Relaxed point defects in AgF (Fm-3m)

Each is one defect in a periodic cell, named by the atoms that it adds and removes. Nearby atoms may have rearranged, and its site needn't be the most stable one. Unless it was free, the lattice is the bulk crystal's, which may come from another functional.

One F vacancy (Ag27F26, charge -1), relaxed in r2SCAN:
53
Lattice="-7.3816 0 7.3816 0 7.3816 7.3816 -7.3816 7.3816 0" pbc="T T T"
F -2.346 2.448 2.444
F -4.933 5.091 2.45
F -7.441 7.366 2.449
Ag -2.478 4.904 2.46
Ag -7.39 2.494 4.909
Ag -2.466 2.451 4.885
Ag -4.931 4.877 4.907
F -2.456 4.925 4.903
F -7.4 4.98 4.934
F -4.899 7.32 4.925
Ag -12.271 7.381 4.907
Ag -7.337 7.438 4.907
F -7.388 9.879 4.948
F -4.929 2.444 4.966
F -9.791 7.369 4.976
F -7.371 2.458 7.346
F -12.321 7.344 7.35
F -4.923 9.817 7.294
F -9.839 9.869 7.329
F -7.385 12.31 7.342
Ag -9.838 2.471 7.389
F -9.834 4.945 7.397
Ag -7.369 4.917 7.378
F -4.911 4.93 7.367
Ag -2.462 4.929 7.379
Ag -9.866 7.413 7.416
F -7.398 7.381 7.391
Ag -4.925 7.378 7.38
F -2.456 7.385 7.365
Ag -7.38 9.848 7.4
Ag -4.919 12.268 7.384
Ag -12.295 9.826 7.841
F -7.392 4.91 9.816
F -4.911 7.243 9.84
Ag -7.356 7.385 9.836
Ag -12.313 7.789 9.836
Ag -14.32 9.818 9.834
Ag -10.279 9.838 9.835
Ag -4.931 9.852 9.82
Ag -12.289 11.853 9.835
F -9.811 12.306 9.838
Ag -7.371 12.299 9.831
F -9.813 7.369 9.855
Ag -2.486 7.376 9.861
F -7.528 9.847 9.851
Ag -12.304 9.823 11.832
Ag -7.371 4.935 12.266
Ag -9.835 7.39 12.298
F -7.369 7.394 12.279
F -9.854 9.847 12.332
F -12.297 12.307 12.314
Ag -9.85 12.3 12.297
Ag -7.382 7.386 14.757
